Relaxed point defects in AgSbTe (Pnma)

Each is one defect in a periodic cell, named by the atoms that it adds and removes. Nearby atoms may have rearranged, and its site needn't be the most stable one. Unless it was free, the lattice is the bulk crystal's, which may come from another functional.

One Sb vacancy (Ag16Sb15Te16, charge +1), loosely relaxed in r2SCAN+rVV10:
47
Lattice="0 9.0687 -6.4815 0 -9.0687 -6.4815 -13.3149 0 0" pbc="T T T"
Sb -6.266 1.129 -12.068
Te -0.957 1.086 -10.92
Te -8.741 1.143 -10.756
Ag -3.821 1.128 -10.536
Ag -4.366 -3.528 -10.205
Ag -8.928 -1.235 -9.344
Ag -8.927 3.514 -9.319
Sb -0.493 -1.227 -8.871
Te -4.495 3.366 -8.853
Te -4.49 -1.102 -8.836
Sb -0.438 3.5 -8.843
Sb -0.378 -5.803 -8.706
Te -4.249 -5.745 -8.527
Te -11.253 -1.046 -7.808
Te -11.228 3.35 -7.738
Te -11.171 -5.554 -7.509
Sb -6.932 -1.117 -7.466
Sb -6.918 3.376 -7.46
Sb -6.805 -5.665 -7.396
Ag -2.436 3.479 -6.96
Ag -2.444 -1.26 -6.923
Ag -2.262 -6.381 -6.527
Ag -2.264 8.621 -6.515
Ag -10.607 -7.934 -6.316
Ag -11.176 1.122 -6.101
Ag -11.243 -3.202 -6.03
Ag -11.198 5.557 -6.001
Te -2.281 -3.656 -5.555
Sb -6.444 -3.345 -5.589
Sb -6.507 1.126 -5.583
Sb -6.428 5.609 -5.585
Te -2.283 5.867 -5.59
Te -2.299 1.122 -5.505
Te -8.967 -3.308 -4.419
Te -9.013 1.133 -4.354
Te -8.941 5.554 -4.388
Sb -13.145 1.137 -4.165
Sb -13.234 -3.271 -4.095
Sb -13.239 5.547 -4.12
Ag -4.487 1.131 -3.756
Ag -4.39 -3.269 -3.73
Ag -8.858 -1.105 -2.721
Ag -8.902 3.35 -2.672
Sb -0.368 -0.987 -2.213
Te -4.244 -1.05 -2.036
Te -11.138 -1.224 -1.071
Sb -6.808 -1.144 -0.916

One Sb vacancy (Ag16Sb15Te16, charge -1), relaxed in r2SCAN+rVV10:
47
Lattice="0 9.0687 -6.4815 0 -9.0687 -6.4815 -13.3149 0 0" pbc="T T T"
Sb -6.324 1.129 -12.027
Te -1.825 1.123 -11.455
Te -8.819 1.159 -10.754
Ag -4.355 -3.453 -10.199
Ag -4.264 1.128 -10.195
Ag -9.016 -1.115 -9.196
Ag -9.021 3.441 -9.191
Sb -0.307 -1.028 -9.148
Sb -0.332 3.293 -9.123
Sb -0.328 -5.742 -8.768
Te -4.47 -1.153 -8.654
Te -4.479 3.41 -8.651
Te -4.321 -5.716 -8.593
Te -11.276 -1.133 -7.63
Te -11.288 3.38 -7.629
Te -11.14 -5.568 -7.527
Sb -6.84 -5.673 -7.384
Sb -6.956 -1.132 -7.391
Sb -6.963 3.403 -7.384
Ag -2.114 -1.128 -7.129
Ag -2.136 3.385 -7.103
Ag -2.214 -5.893 -6.735
Ag -2.222 8.147 -6.744
Ag -10.512 -7.949 -6.41
Ag -11.145 1.119 -6.064
Ag -11.148 -3.309 -5.924
Ag -11.129 5.554 -5.916
Sb -6.429 -3.375 -5.552
Sb -6.467 1.139 -5.565
Sb -6.424 5.647 -5.553
Te -2.247 -3.383 -5.515
Te -2.228 1.12 -5.492
Te -2.24 5.641 -5.511
Te -8.921 -3.378 -4.301
Te -8.968 1.153 -4.324
Te -8.91 5.68 -4.288
Sb -13.171 -3.35 -4.093
Sb -13.106 1.125 -4.127
Sb -13.161 5.593 -4.092
Ag -4.403 1.124 -3.762
Ag -4.358 -3.364 -3.721
Ag -8.921 -1.095 -2.719
Ag -8.917 3.402 -2.707
Sb -0.326 -1.08 -2.289
Te -4.331 -1.099 -2.108
Te -11.14 -1.255 -1.049
Sb -6.852 -1.135 -0.904

One Sb vacancy (Ag16Sb15Te16, charge -3), relaxed in r2SCAN+rVV10:
47
Lattice="0 9.0687 -6.4815 0 -9.0687 -6.4815 -13.3149 0 0" pbc="T T T"
Sb -6.429 1.133 -11.96
Te -1.979 1.135 -11.712
Te -8.964 1.129 -10.75
Sb -13.196 -3.275 -10.485
Ag -4.343 -3.365 -10.238
Ag -4.276 1.123 -10.248
Sb -0.103 -0.684 -9.206
Sb -0.11 2.949 -9.225
Ag -9.025 -1.123 -9.116
Ag -9.03 3.39 -9.125
Sb -0.367 -5.642 -8.793
Te -4.455 -5.669 -8.674
Te -4.341 -1.125 -8.598
Te -4.335 3.376 -8.594
Te -11.176 -5.555 -7.538
Te -11.218 -1.171 -7.473
Te -11.223 3.426 -7.484
Sb -6.886 -1.157 -7.421
Sb -6.887 3.411 -7.429
Sb -6.914 -5.677 -7.35
Ag -1.892 -1.089 -7.217
Ag -1.878 3.375 -7.219
Ag -2.333 -5.787 -6.851
Ag -2.326 8.065 -6.859
Ag -10.686 -7.939 -6.392
Ag -11.113 1.127 -5.982
Ag -11.209 -3.371 -5.82
Ag -11.218 5.611 -5.823
Sb -6.44 1.132 -5.597
Sb -6.434 5.653 -5.55
Sb -6.429 -3.395 -5.537
Te -2.218 -3.322 -5.522
Te -2.207 1.14 -5.479
Te -2.216 5.598 -5.524
Te -8.923 -3.429 -4.274
Te -8.906 1.138 -4.276
Te -8.925 5.705 -4.283
Sb -13.122 1.136 -4.073
Sb -13.195 -3.522 -4.008
Ag -4.386 1.123 -3.774
Ag -4.337 -3.46 -3.749
Ag -8.955 -1.144 -2.707
Ag -8.947 3.428 -2.714
Sb -0.364 -1.154 -2.318
Te -4.452 -1.146 -2.192
Te -11.183 -1.257 -1.048
Sb -6.912 -1.125 -0.87

One Sb vacancy (Ag16Sb15Te16, charge -2, atomic moments summing to 0.6 μB), relaxed in r2SCAN+rVV10:
47
Lattice="0 9.0687 -6.4815 0 -9.0687 -6.4815 -13.3149 0 0" pbc="T T T"
Sb -6.363 1.132 -11.999
Te -1.912 1.133 -11.607
Te -8.879 1.146 -10.764
Sb -13.179 -3.394 -10.522
Ag -4.361 -3.41 -10.212
Ag -4.262 1.13 -10.209
Ag -9.023 -1.115 -9.168
Sb -0.206 -0.887 -9.17
Sb -0.238 3.158 -9.156
Ag -9.021 3.416 -9.173
Sb -0.347 -5.705 -8.776
Te -4.386 -5.693 -8.637
Te -4.407 -1.139 -8.622
Te -4.417 3.399 -8.622
Te -11.244 3.4 -7.56
Te -11.154 -5.564 -7.535
Te -11.236 -1.157 -7.546
Sb -6.874 -5.675 -7.366
Sb -6.927 -1.14 -7.41
Sb -6.932 3.405 -7.405
Ag -2.009 -1.12 -7.167
Ag -2.032 3.392 -7.141
Ag -2.279 -5.824 -6.795
Ag -2.27 8.094 -6.805
Ag -10.572 -7.952 -6.429
Ag -11.128 1.124 -6.028
Ag -11.178 -3.346 -5.871
Ag -11.18 5.571 -5.864
Sb -6.456 1.134 -5.579
Sb -6.428 5.649 -5.553
Sb -6.43 -3.38 -5.548
Te -2.239 -3.353 -5.507
Te -2.216 1.127 -5.488
Te -2.236 5.629 -5.504
Te -8.919 -3.398 -4.288
Te -8.941 1.145 -4.298
Te -8.916 5.689 -4.287
Sb -13.181 -3.422 -4.051
Sb -13.112 1.13 -4.104
Ag -4.394 1.123 -3.775
Ag -4.36 -3.402 -3.731
Ag -8.932 -1.116 -2.71
Ag -8.925 3.415 -2.71
Sb -0.34 -1.112 -2.302
Te -4.387 -1.119 -2.15
Te -11.157 -1.27 -1.047
Sb -6.878 -1.129 -0.887

One Te vacancy (Ag16Sb16Te15, charge -2), relaxed in r2SCAN+rVV10:
47
Lattice="0 9.0687 -6.4815 0 -9.0687 -6.4815 -13.3149 0 0" pbc="T T T"
Sb -6.458 1.173 -12.022
Te -2.19 1.157 -11.899
Te -8.96 1.083 -10.765
Sb -13.135 1.447 -10.35
Ag -4.455 -3.355 -10.182
Ag -4.381 1.099 -10.234
Ag -8.977 -1.331 -9.377
Ag -8.498 3.429 -9.442
Sb -0.373 -1.023 -9.075
Sb -0.239 -5.66 -8.866
Te -4.35 3.375 -8.651
Te -4.431 -5.675 -8.65
Te -4.393 -1.113 -8.56
Sb -12.795 3.696 -8.347
Te -11.209 -1.141 -7.712
Te -11.126 -5.727 -7.489
Sb -6.968 -1.219 -7.48
Sb -6.911 -5.635 -7.381
Sb -6.801 3.416 -7.323
Ag -1.936 3.478 -7.213
Ag -2.219 -5.626 -6.945
Ag -2.076 -1.088 -6.946
Ag -2.212 7.88 -6.871
Ag -11.394 5.235 -6.559
Ag -11.226 -3.367 -6.039
Ag -11.3 -7.981 -5.804
Ag -11.061 0.691 -5.771
Sb -6.453 -3.377 -5.56
Sb -6.487 1.043 -5.614
Te -2.294 1.246 -5.469
Sb -6.523 5.721 -5.498
Te -2.237 5.587 -5.358
Te -2.153 -3.374 -5.341
Te -9.202 5.584 -4.639
Te -8.988 -3.325 -4.339
Sb -12.943 5.535 -4.26
Sb -13.173 1.148 -4.156
Te -8.905 1.237 -4.24
Sb -13 -3.4 -3.966
Ag -4.47 1.108 -3.76
Ag -4.396 -3.423 -3.731
Ag -8.945 -1.069 -2.694
Ag -8.969 3.618 -2.717
Sb -0.258 -1.083 -2.312
Te -4.39 -1.145 -2.135
Te -11.132 -1.138 -0.991
Sb -6.88 -1.108 -0.891

One Te vacancy (Ag16Sb16Te15, charge -4), loosely relaxed in r2SCAN+rVV10:
47
Lattice="0 9.0687 -6.4815 0 -9.0687 -6.4815 -13.3149 0 0" pbc="T T T"
Te -2.143 1.037 -12.135
Sb -6.518 1.143 -11.974
Te -9.135 1.102 -10.842
Ag -4.265 1.237 -10.4
Sb -0.068 1.717 -10.25
Ag -4.492 -3.324 -10.181
Ag -8.557 3.39 -9.412
Ag -9.034 -1.183 -9.233
Sb -0.267 -0.95 -8.961
Te -4.501 -5.66 -8.683
Te -4.455 -1.004 -8.676
Te -4.127 3.413 -8.642
Te -11.189 -5.663 -7.537
Te -11.202 -1.229 -7.497
Sb -12.316 3.478 -7.492
Sb -6.944 -1.185 -7.41
Sb -6.663 3.396 -7.443
Sb -6.959 -5.669 -7.341
Ag -2.181 -1.05 -7.068
Ag -2.124 7.778 -7.148
Ag -2.234 -5.63 -7.017
Ag -1.721 3.417 -7.041
Ag -11.187 1.33 -6.366
Ag -11.169 5.562 -6.279
Ag -11.505 -3.445 -5.786
Ag -11.6 -7.837 -5.728
Sb -6.502 1.066 -5.566
Sb -6.495 5.727 -5.597
Sb -6.477 -3.417 -5.504
Te -1.962 -3.339 -5.532
Te -2.268 1.151 -5.399
Te -2.275 5.656 -5.379
Te -9.066 1.169 -4.448
Te -9.029 5.626 -4.412
Te -9.088 -3.37 -4.339
Sb -13.023 1.05 -4.247
Sb -13.048 5.755 -4.194
Ag -4.202 -3.519 -3.964
Sb -13.07 -4.086 -3.667
Ag -4.466 1.063 -3.701
Ag -9.053 -1.067 -2.735
Ag -8.983 3.39 -2.742
Sb -0.184 -1.417 -2.52
Sb -0.243 3.378 -2.5
Te -4.438 -1.27 -2.222
Sb -6.925 -1.071 -0.956
Te -11.203 -0.973 -0.971

One Te vacancy (Ag16Sb16Te15, charge -1, atomic moments summing to 0.5 μB), loosely relaxed in r2SCAN+rVV10:
47
Lattice="0 9.0687 -6.4815 0 -9.0687 -6.4815 -13.3149 0 0" pbc="T T T"
Sb -6.455 1.149 -12.051
Te -2.129 1.221 -11.798
Te -8.943 1.059 -10.76
Sb -13.03 1.387 -10.323
Ag -4.47 -3.385 -10.174
Ag -4.397 1.123 -10.242
Ag -8.94 -1.359 -9.388
Ag -8.546 3.415 -9.45
Sb -0.28 -1.078 -8.983
Sb -0.247 -5.651 -8.86
Te -4.413 3.388 -8.656
Te -4.427 -5.683 -8.64
Te -4.397 -1.112 -8.602
Sb -12.904 3.679 -8.402
Te -11.117 -1.146 -7.657
Te -11.114 -5.726 -7.513
Sb -6.946 -1.179 -7.473
Sb -6.91 -5.622 -7.376
Sb -6.859 3.401 -7.323
Ag -2.018 3.491 -7.219
Ag -2.219 -5.64 -6.941
Ag -2.119 -1.111 -6.948
Ag -2.209 7.978 -6.842
Ag -11.405 5.157 -6.599
Ag -11.198 -3.399 -6.018
Ag -11.254 -7.98 -5.855
Ag -11.029 0.727 -5.749
Sb -6.446 -3.356 -5.554
Sb -6.467 1.057 -5.589
Te -2.292 1.242 -5.509
Sb -6.527 5.683 -5.501
Te -2.175 -3.384 -5.355
Te -2.282 5.629 -5.391
Te -9.216 5.587 -4.679
Te -8.972 -3.32 -4.317
Sb -13.008 5.54 -4.287
Sb -13.172 1.17 -4.182
Te -8.88 1.25 -4.203
Sb -13.028 -3.379 -4.004
Ag -4.424 1.112 -3.752
Ag -4.393 -3.403 -3.72
Ag -8.974 -1.069 -2.674
Ag -8.948 3.659 -2.73
Sb -0.277 -1.061 -2.328
Te -4.375 -1.129 -2.126
Te -11.163 -1.19 -0.971
Sb -6.878 -1.139 -0.909

One Te vacancy (Ag16Sb16Te15, charge -3, atomic moments summing to 0.5 μB), loosely relaxed in r2SCAN+rVV10:
47
Lattice="0 9.0687 -6.4815 0 -9.0687 -6.4815 -13.3149 0 0" pbc="T T T"
Te -2.139 1.028 -12.045
Sb -6.496 1.123 -11.991
Te -9.078 1.084 -10.816
Ag -4.298 1.16 -10.343
Ag -4.525 -3.34 -10.165
Sb -13.313 1.46 -10.227
Ag -8.556 3.386 -9.413
Ag -9.007 -1.235 -9.262
Sb -0.274 -1.105 -8.919
Te -4.472 -5.669 -8.653
Te -4.196 3.391 -8.661
Te -4.413 -1.056 -8.605
Te -11.164 -5.677 -7.487
Te -11.166 -1.232 -7.514
Sb -12.47 3.556 -7.545
Sb -6.956 -5.698 -7.369
Sb -6.938 -1.172 -7.426
Sb -6.698 3.392 -7.417
Ag -1.853 3.447 -7.059
Ag -2.122 7.796 -7.11
Ag -2.22 -5.669 -6.97
Ag -2.15 -1.118 -6.947
Ag -11.279 1.378 -6.546
Ag -11.194 5.588 -6.384
Ag -11.392 -3.425 -5.807
Ag -11.526 -7.89 -5.723
Sb -6.472 -3.422 -5.551
Sb -6.539 1.082 -5.558
Sb -6.512 5.724 -5.583
Te -1.994 -3.421 -5.404
Te -2.276 1.164 -5.406
Te -2.304 5.667 -5.36
Te -9.142 1.214 -4.542
Te -9.073 5.595 -4.462
Te -9.009 -3.343 -4.31
Sb -13.013 1.138 -4.296
Sb -13.04 5.686 -4.245
Ag -4.288 -3.484 -3.894
Sb -13.018 -3.829 -3.695
Ag -4.486 1.088 -3.727
Ag -8.991 -0.974 -2.805
Ag -9 3.376 -2.756
Sb -0.153 -1.238 -2.486
Sb -0.222 3.395 -2.457
Te -4.419 -1.227 -2.212
Sb -6.914 -1.081 -0.971
Te -11.112 -0.941 -1.019

One interstitial Sb atom (Ag16Sb17Te16, charge +1), relaxed in r2SCAN+rVV10:
49
Lattice="0 9.0687 -6.4815 0 -9.0687 -6.4815 -13.3149 0 0" pbc="T T T"
Te -2.074 0.94 -11.869
Sb -6.142 0.191 -11.589
Te -8.676 1.224 -10.964
Sb -12.902 1.088 -10.61
Ag -4.441 -3.167 -10.318
Ag -3.933 1.069 -9.781
Ag -9.032 -0.933 -9.311
Ag -8.834 3.43 -9.337
Sb -0.301 -5.715 -8.83
Te -4.593 -5.546 -8.773
Sb -0.215 -1.148 -8.816
Sb -0.164 3.345 -8.814
Te -4.394 3.489 -8.618
Te -4.348 -1.23 -8.384
Te -10.986 3.352 -7.592
Te -11.17 -5.682 -7.514
Te -11.085 -1.14 -7.503
Sb -6.982 -0.821 -7.478
Sb -7.094 -5.268 -7.439
Sb -6.915 3.371 -7.413
Ag -2.285 7.812 -7.062
Ag -2.371 -5.863 -7.003
Ag -2.159 3.339 -6.973
Ag -2.072 -1.156 -6.815
Ag -10.953 -8.005 -6.067
Ag -11.066 -3.416 -6.004
Ag -11.039 1.138 -5.981
Ag -11.089 5.577 -6.002
Sb -5.024 -6.261 -5.731
Sb -6.534 -3.011 -5.733
Sb -6.459 5.597 -5.652
Te -2.121 -3.525 -5.474
Sb -6.405 1.238 -5.54
Te -2.254 1.13 -5.358
Te -2.231 5.606 -5.433
Te -8.907 -3.336 -4.315
Te -8.892 1.207 -4.267
Te -8.912 5.818 -4.336
Sb -13.062 1.123 -4.154
Sb -13.018 -3.454 -4.117
Sb -13.08 5.627 -4.135
Ag -4.458 -3.491 -3.997
Ag -4.423 1.127 -3.63
Ag -9.106 3.536 -2.861
Ag -8.943 -1.076 -2.774
Sb -0.231 -1.158 -2.361
Te -4.401 -1.254 -2.314
Te -11.09 -1.215 -1.062
Sb -6.864 -1.25 -1.012

One interstitial Sb atom (Ag16Sb17Te16, charge -1), relaxed in r2SCAN+rVV10:
49
Lattice="0 9.0687 -6.4815 0 -9.0687 -6.4815 -13.3149 0 0" pbc="T T T"
Sb -6.321 1.166 -12.112
Te -2.499 0.946 -11.857
Sb -13.21 0.043 -11.33
Sb -12.147 2.662 -10.997
Te -8.828 1.136 -10.892
Ag -4.418 -3.582 -10.186
Ag -4.518 1.112 -9.987
Ag -8.961 -0.997 -9.163
Ag -9.137 3.325 -9.212
Sb -0.323 -1.226 -8.775
Sb -0.213 3.705 -8.763
Sb -0.307 -5.712 -8.675
Te -4.503 -1.248 -8.665
Te -4.465 3.448 -8.609
Te -4.153 -5.644 -8.398
Te -10.918 -5.427 -7.908
Sb -6.811 -5.695 -7.53
Te -11.151 -1.134 -7.507
Sb -6.935 -1.101 -7.353
Sb -6.992 3.447 -7.43
Te -11.134 3.604 -7.298
Ag -2.591 7.921 -7.159
Ag -2.337 -1.101 -6.951
Ag -2.247 3.492 -6.943
Ag -10.504 -7.82 -6.64
Ag -1.135 -5.788 -6.021
Ag -11.144 1.167 -6.044
Ag -11.201 -3.445 -5.917
Ag -11.108 5.895 -5.773
Sb -6.5 -3.464 -5.66
Sb -6.385 1.211 -5.625
Sb -6.36 5.702 -5.636
Te -2.239 1.188 -5.45
Te -2.277 -3.365 -5.392
Te -2.266 5.761 -5.421
Te -8.881 1.104 -4.416
Te -8.93 -3.484 -4.326
Te -8.781 5.841 -4.301
Sb -13.102 1.235 -4.113
Sb -13.191 -3.04 -4
Sb -13.175 5.564 -4.007
Ag -4.517 -3.489 -3.822
Ag -4.402 1.394 -3.731
Ag -8.69 3.436 -3.034
Ag -8.801 -1.158 -2.893
Te -4.605 -1.093 -2.49
Sb -0.314 -0.87 -2.21
Te -11.007 -1.188 -1.239
Sb -6.902 -1.099 -0.931

One interstitial Sb atom (Ag16Sb17Te16, charge -3), relaxed in r2SCAN+rVV10:
49
Lattice="0 9.0687 -6.4815 0 -9.0687 -6.4815 -13.3149 0 0" pbc="T T T"
Sb -7.17 0.76 -11.936
Te -2.253 1.034 -11.588
Sb -12.697 1.193 -10.654
Sb -13.07 -3.33 -10.542
Ag -4.191 -3.231 -10.414
Ag -4.827 0.945 -10.299
Te -9.774 1.241 -10.25
Ag -9.029 -1.143 -9.13
Sb -0.155 -1.01 -8.856
Ag -9.037 3.563 -8.95
Sb -0.212 3.395 -8.812
Sb -0.435 -5.621 -8.724
Te -4.477 -1.171 -8.618
Te -4.36 3.383 -8.63
Sb -6.308 -6.942 -7.935
Te -10.879 -5.545 -7.88
Sb -6.971 -0.893 -7.357
Sb -6.828 3.345 -7.375
Sb -6.799 7.72 -7.412
Te -11.173 -1.28 -7.324
Te -11.236 3.579 -7.263
Ag -2.19 -1.228 -7.071
Ag -2.188 3.429 -6.878
Ag -2.304 -5.726 -6.605
Ag -10.85 -7.775 -6.379
Sb -6.881 -3.474 -6.147
Ag -11.082 1.116 -6.01
Ag -11.043 -3.69 -5.906
Sb -4.997 -6.092 -5.682
Ag -10.955 5.903 -5.748
Te -2.001 5.887 -5.662
Sb -6.283 5.558 -5.618
Te -2.178 1.042 -5.506
Sb -6.338 1.201 -5.501
Te -2.268 -3.299 -5.259
Te -8.875 1.252 -4.34
Te -8.897 -3.389 -4.212
Te -8.692 5.686 -4.204
Ag -4.954 -3.546 -4.139
Sb -13.054 -3.378 -4.093
Sb -13.095 1.204 -4.115
Ag -4.309 1.043 -3.573
Ag -8.753 -1.03 -2.817
Te -3.398 3.51 -2.717
Ag -8.365 3.488 -2.544
Te -4.399 -1.421 -2.357
Sb -0.184 -1.082 -2.314
Te -10.964 -1.134 -1.133
Ag -2.352 -0.793 -0.639

One interstitial Sb atom (Ag16Sb17Te16, charge +2, atomic moments summing to 0.5 μB), loosely relaxed in r2SCAN+rVV10:
49
Lattice="0 9.0687 -6.4815 0 -9.0687 -6.4815 -13.3149 0 0" pbc="T T T"
Sb -6.316 1.109 -12.084
Te -2.253 1.153 -11.96
Te -8.765 0.978 -10.743
Sb -13.163 1.01 -10.602
Ag -4.354 -3.427 -10.216
Ag -4.365 1.106 -10.196
Ag -8.879 -1.292 -9.174
Ag -8.783 3.416 -9.221
Sb -0.244 3.392 -8.852
Sb -0.262 -5.676 -8.837
Sb -0.306 -1.268 -8.794
Te -4.411 -5.68 -8.674
Te -4.393 -1.158 -8.696
Te -4.386 3.387 -8.709
Te -10.984 -5.678 -7.7
Te -11.106 -1.103 -7.598
Te -11.063 3.389 -7.565
Sb -6.853 -5.667 -7.36
Sb -6.844 -1.116 -7.404
Sb -6.813 3.407 -7.371
Ag -2.242 -5.647 -6.993
Ag -2.24 3.404 -7.001
Ag -2.291 -1.116 -6.934
Ag -2.297 7.931 -6.937
Ag -11.074 -8.067 -6.036
Ag -11.083 -3.288 -6.037
Ag -11.088 1.122 -6.024
Ag -11.08 5.651 -6.023
Sb -6.319 -3.362 -5.61
Sb -6.377 1.132 -5.578
Sb -6.367 5.674 -5.567
Te -2.26 -3.401 -5.458
Te -2.217 5.651 -5.453
Te -2.23 1.159 -5.446
Sb -10.856 -5.671 -4.674
Te -8.887 1.159 -4.376
Te -8.88 5.652 -4.375
Te -8.759 -3.223 -4.264
Sb -13.074 1.169 -4.165
Sb -13.063 5.618 -4.162
Sb -13.163 -3.29 -4.11
Ag -4.376 -3.404 -3.705
Ag -4.373 1.128 -3.734
Ag -8.686 3.407 -2.85
Ag -8.876 -0.953 -2.68
Sb -0.304 -1.012 -2.307
Te -4.407 -1.13 -2.208
Te -11.105 -1.184 -1.112
Sb -6.851 -1.142 -0.899

One interstitial Te atom (Ag16Sb16Te17, charge +2), relaxed in r2SCAN+rVV10:
49
Lattice="0 9.0687 -6.4815 0 -9.0687 -6.4815 -13.3149 0 0" pbc="T T T"
Sb -6.329 1.113 -12.03
Te -2.175 1.143 -11.975
Sb -13.034 1.083 -10.69
Te -8.771 0.814 -10.648
Ag -4.36 -3.457 -10.151
Ag -4.295 1.129 -10.227
Ag -8.771 3.39 -9.095
Ag -8.9 -1.452 -9.006
Sb -0.308 -1.145 -8.868
Sb -0.17 3.391 -8.911
Te -4.379 -1.139 -8.718
Te -4.33 3.399 -8.724
Te -4.569 -5.675 -8.587
Te -11.121 -5.689 -7.953
Te -11.164 -1.067 -7.563
Te -11.064 3.384 -7.535
Sb -6.794 -1.117 -7.367
Sb -6.738 3.411 -7.361
Sb -7.039 -5.656 -7.256
Ag -2.349 -5.651 -6.98
Ag -2.263 -1.097 -6.967
Ag -2.154 3.409 -7.048
Ag -2.248 7.917 -6.951
Ag -11.036 -7.99 -6.191
Ag -11.083 -3.378 -6.212
Ag -11.144 1.156 -5.973
Ag -11.132 5.61 -5.972
Sb -6.343 1.141 -5.554
Sb -6.333 -3.356 -5.538
Te -2.183 -3.385 -5.491
Te -2.29 1.173 -5.474
Te -2.285 5.635 -5.468
Sb -6.335 5.681 -5.549
Te -9.948 -5.66 -5.113
Te -8.884 1.133 -4.413
Te -8.876 5.673 -4.409
Sb -13.04 -3.362 -4.204
Te -8.773 -3.082 -4.161
Sb -13.155 1.137 -4.173
Sb -13.149 5.646 -4.171
Ag -4.293 -3.395 -3.734
Ag -4.368 1.172 -3.678
Ag -8.699 3.401 -2.908
Ag -8.904 -0.799 -2.52
Sb -0.305 -1.142 -2.378
Sb -0.444 3.39 -2.427
Te -4.371 -1.125 -2.22
Te -11.16 -1.225 -1.076
Sb -6.795 -1.133 -0.882

One interstitial Te atom (Ag16Sb16Te17, charge -2), loosely relaxed in r2SCAN+rVV10:
49
Lattice="0 9.0687 -6.4815 0 -9.0687 -6.4815 -13.3149 0 0" pbc="T T T"
Sb -6.405 1.125 -11.807
Te -2.3 1.048 -11.57
Sb -12.972 1.142 -10.605
Te -8.895 1.059 -10.562
Ag -4.187 -3.393 -10.423
Ag -4.485 1.002 -9.893
Ag -8.909 3.415 -9.152
Ag -8.811 -1.224 -9.093
Sb -0.2 -1.236 -8.918
Sb -0.207 3.402 -8.828
Te -4.399 -1.361 -8.573
Te -4.409 3.403 -8.59
Te -11.083 -1.249 -7.556
Te -11.094 3.399 -7.476
Sb -6.838 -1.274 -7.261
Sb -6.881 3.407 -7.339
Sb -6.671 -5.667 -7.211
Te -9.484 -5.674 -7.125
Ag -2.118 -1.416 -7.053
Ag -2.106 8.228 -7.015
Ag -2.196 3.401 -6.921
Te -12.741 -5.686 -6.825
Ag -2.458 -5.698 -6.577
Ag -10.933 -7.836 -6.088
Ag -10.925 -3.523 -6.076
Ag -11.075 1.033 -6.08
Ag -11.058 5.762 -6.09
Te -2.088 0.97 -5.688
Te -2.061 5.823 -5.677
Sb -6.349 1.087 -5.606
Sb -6.326 5.715 -5.61
Sb -6.387 -3.391 -5.303
Te -2.294 -3.332 -5.14
Te -8.859 1.036 -4.44
Te -8.841 5.801 -4.446
Sb -13.047 1.173 -4.207
Sb -13.006 5.628 -4.205
Sb -12.981 -3.411 -4.138
Te -8.882 -3.305 -4.082
Ag -4.213 1.085 -3.95
Ag -4.431 -3.264 -3.416
Ag -8.679 3.422 -3.214
Sb -1.028 3.412 -2.728
Ag -8.814 -1.009 -2.622
Te -4.005 3.378 -2.462
Sb -0.219 -1.048 -2.428
Te -4.377 -0.913 -2.07
Te -11.089 -1.026 -1.092
Sb -6.837 -1.003 -0.795

One interstitial Te atom (Ag16Sb16Te17, charge +1, atomic moments summing to 0.6 μB), relaxed in r2SCAN+rVV10:
49
Lattice="0 9.0687 -6.4815 0 -9.0687 -6.4815 -13.3149 0 0" pbc="T T T"
Sb -6.342 1.092 -12.045
Te -2.131 1.198 -12.044
Te -8.785 0.646 -10.745
Sb -13.027 1.149 -10.687
Ag -4.253 1.175 -10.319
Ag -4.373 -3.479 -10.188
Ag -8.852 -1.554 -9.034
Sb -0.291 -1.119 -8.913
Sb -0.278 3.385 -8.889
Te -4.281 -1.104 -8.835
Ag -9.006 2.71 -8.77
Te -4.393 3.391 -8.741
Te -4.61 -5.662 -8.586
Te -11.224 -5.695 -7.78
Te -11.145 -1.128 -7.625
Sb -6.694 -1.097 -7.484
Te -11.248 3.356 -7.394
Sb -6.816 3.355 -7.381
Sb -7.087 -5.623 -7.169
Ag -2.323 -5.606 -7.082
Ag -2.238 -1.122 -7.001
Ag -2.257 3.386 -7.01
Ag -2.262 7.93 -6.955
Ag -11.161 -3.426 -6.174
Ag -11.096 5.724 -6.055
Ag -10.925 -7.819 -5.996
Ag -11.093 1.033 -5.964
Sb -6.239 -3.269 -5.641
Sb -6.333 1.129 -5.559
Sb -6.37 5.62 -5.567
Te -2.159 -3.396 -5.489
Te -2.301 1.126 -5.472
Te -2.268 5.648 -5.483
Te -9.493 -5.37 -4.807
Te -8.775 -2.639 -4.615
Te -8.861 1.187 -4.374
Te -8.895 5.551 -4.422
Sb -13.035 -3.377 -4.15
Sb -13.145 1.098 -4.204
Sb -13.109 5.675 -4.223
Ag -4.282 -3.395 -3.736
Ag -4.377 1.184 -3.659
Ag -8.855 3.39 -2.748
Ag -8.91 -0.828 -2.499
Sb -0.403 3.391 -2.512
Sb -0.3 -1.131 -2.353
Te -4.38 -1.133 -2.217
Te -11.166 -1.056 -1.028
Sb -6.805 -1.152 -0.877
